Crystal record: SrCa3Au4 (P3m1)

SrCa3Au4 was modelled from SrCa3Cu4 (P3m1; itself a constructed crystal) by replacing Cu by Au.

Method
We optimised the atoms and lattice with plane-wave r2SCAN in our DFT code, keeping the symmetry. For comparison we relaxed it with the hybrid HSE06 (our DFT code) and PBEsol (our DFT code).

Computing times, on virtual CPUs of a shared AMD EPYC server
Method | k-points | One run
r2SCAN (our DFT code) | 11×11×3 | 1.8 min on 1 CPU
PBEsol (our DFT code) | 11×11×3 | 67 s on 1 CPU
r2SCAN+rVV10 (our DFT code) | 11×11×3 | 68 s on 1 CPU
HSE06 (our DFT code) | 9×9×3 | 93 s on 8 CPUs
One run is the wall time to compute the 8-atom cell from scratch, at fixed geometry with those k-points, plus any analysis of its bands, orbitals and charges, which differs between methods.

The cell's proportions changed by 33% as it relaxed. HSE06 tends to make a metal's bands too wide and its moments too large, so a GGA is often nearer to measurement. The density of states is a broadened average over interpolated bands, and can be 20% or more from the value at the Fermi level itself.

Structure
data_SrCa3Au4
_symmetry_space_group_name_H-M 'P3m1'
_symmetry_Int_Tables_number 156
_cell_length_a 4.701
_cell_length_b 4.701
_cell_length_c 12.779
_cell_angle_alpha 90
_cell_angle_beta 90
_cell_angle_gamma 120
loop_
_atom_site_label
_atom_site_fract_x
_atom_site_fract_y
_atom_site_fract_z
Ca1 0 0 0.2914
Ca2 0.3333 0.6667 0.4666
Ca3 0.3333 0.6667 0.7301
Au1 0 0 0.5548
Au2 0.3333 0.6667 0.2073
Au3 0.6667 0.3333 0.1533
Au4 0.6667 0.3333 0.6105
Sr1 0 0 0.0129

Properties
Property | Method and value
Formation energy (eV/atom) | r2SCAN gives −0.602, HSE06 gives −0.525, PBEsol gives −0.538
Volume per atom (Å³) | r2SCAN gives 30.57, HSE06 gives 31.10, PBEsol gives 29.09
Bulk modulus (GPa) | r2SCAN gives 31, HSE06 gives 27, PBEsol gives 29
Density of states at E_F (states/eV per atom) | r2SCAN gives 0.43, HSE06 gives 0.42, PBEsol gives 0.53

It has no band gap in r2SCAN. It has none in HSE06 either. MS-PBEl in the program VASP has no result, as it relaxes the crystal to another structure. The hybrid HISS in our DFT code has no result, as it relaxes the crystal to another structure.

Stability
At 0 K, PBEsol finds no imaginary vibration at the zone centre, though the machine-learned potential PET-OMat-S finds a vibration that is very soft or unstable.